Relaxed surfaces of CV2Ag6 (P-3m1)

Miller indices refer to the conventional cell with roughly a = 2.9 Å, c = 18.6 Å. A slab's termination, or an adsorbate's site, needn't be the most stable one. Unless it was free, the lattice is the bulk crystal's, which may come from another functional.

A (0001) slab (6 Ag, 1 C and 2 V atoms), relaxed in RPBE with the first 5 atoms held:
9
Lattice="2.9705 0 0 -1.4852 2.5725 0 0 0 31.1899" pbc="T T F"
Ag 0 0 12.172
Ag 0 1.715 14.63
V 1.485 0.858 16.977
C 0 0 18.041
V 0 1.715 19.104
Ag 0 1.715 7.289
Ag 1.485 0.858 9.726
Ag 1.485 0.858 21.45
Ag 0 0 23.886

A (0001) slab with O added as an adsorbate (18 Ag, 3 C, 1 O and 6 V atoms), relaxed in RPBE with the first 21 atoms held:
28
Lattice="0 5.145 0 -4.4557 2.5725 0 0 0 31.1899" pbc="T T F"
Ag 0 0 6.054
Ag -1.485 2.573 6.054
Ag -2.97 5.145 6.054
Ag -1.485 0.858 8.49
Ag -2.97 3.43 8.49
Ag 0 3.43 8.49
V -2.97 1.715 10.836
V 0 1.715 10.836
V -1.485 4.288 10.836
C 0 0 11.899
C -1.485 2.573 11.899
C -2.97 5.145 11.899
V -1.485 0.858 12.963
V -2.97 3.43 12.963
V 0 3.43 12.963
Ag -2.97 1.715 15.31
Ag 0 1.715 15.31
Ag -1.485 4.288 15.31
Ag 0 0 17.768
Ag -1.485 2.573 17.768
Ag -2.97 5.145 17.768
Ag -1.497 0.864 20.213
Ag -2.956 3.437 20.213
Ag -4.454 5.987 20.213
Ag -2.92 1.686 22.618
Ag -4.453 4.342 22.617
Ag -1.531 4.258 22.617
O -4.453 2.571 23.85

A (0001) slab with O added as an adsorbate (18 Ag, 3 C, 1 O and 6 V atoms), relaxed in RPBE with the first 21 atoms held:
28
Lattice="0 5.145 0 -4.4557 2.5725 0 0 0 31.1899" pbc="T T F"
Ag -2.97 1.715 6.039
Ag 0 1.715 6.039
Ag -1.485 4.288 6.039
Ag -1.485 0.858 8.476
Ag -2.97 3.43 8.476
Ag 0 3.43 8.476
Ag 0 0 10.922
Ag -1.485 2.573 10.922
Ag -2.97 5.145 10.922
Ag -2.97 1.715 13.38
Ag 0 1.715 13.38
Ag -1.485 4.288 13.38
V -1.485 0.858 15.727
V -2.97 3.43 15.727
V 0 3.43 15.727
C 0 0 16.791
C -1.485 2.573 16.791
C -2.97 5.145 16.791
V -2.97 1.715 17.854
V 0 1.715 17.854
V -1.485 4.288 17.854
Ag -1.465 0.846 20.199
Ag -0.02 3.418 20.199
Ag -2.97 3.453 20.199
Ag -0.052 0.03 22.625
Ag -1.434 2.602 22.625
Ag -2.97 5.085 22.625
O -2.97 1.715 23.851

A (0001) slab with O added as an adsorbate (18 Ag, 3 C, 1 O and 6 V atoms), relaxed in RPBE with the first 21 atoms held:
28
Lattice="0 5.145 0 -4.4557 2.5725 0 0 0 31.1899" pbc="T T F"
Ag 0 0 6.054
Ag -1.485 2.573 6.054
Ag -2.97 5.145 6.054
Ag -1.485 0.858 8.49
Ag -2.97 3.43 8.49
Ag 0 3.43 8.49
V -2.97 1.715 10.836
V 0 1.715 10.836
V -1.485 4.288 10.836
C 0 0 11.899
C -1.485 2.573 11.899
C -2.97 5.145 11.899
V -1.485 0.858 12.963
V -2.97 3.43 12.963
V 0 3.43 12.963
Ag -2.97 1.715 15.31
Ag 0 1.715 15.31
Ag -1.485 4.288 15.31
Ag 0 0 17.768
Ag -1.485 2.573 17.768
Ag -2.97 5.145 17.768
Ag -1.485 0.858 20.193
Ag -2.97 3.43 20.225
Ag 0 3.43 20.225
Ag -2.999 1.732 22.648
Ag -4.427 4.304 22.648
Ag -1.485 4.254 22.648
O -1.485 0.858 23.921
